Relaxed crystal structures

Y6RuZn5 (Cmmm), relaxed in r2SCAN:
{"group": "Cmmm", "cell": {"a": 4.984, "b": 14.928, "c": 7.103}, "sites": [["Y", "4k", 0, 0, 0.2404], ["Y", "8n", 0, 0.3384, 0.2441], ["Ru", "2b", 0.5, 0, 0], ["Zn", "2c", 0.5, 0, 0.5], ["Zn", "4i", 0, 0.1707, 0], ["Zn", "4j", 0, 0.1676, 0.5]]}

Y2Al3 (Immm), relaxed in r2SCAN:
{"group": "Immm", "cell": {"a": 9.282, "b": 5.847, "c": 4.198}, "sites": [["Y", "4f", 0.2085, 0.5, 0], ["Al", "2a", 0, 0, 0], ["Al", "4h", 0, 0.2721, 0.5]]}
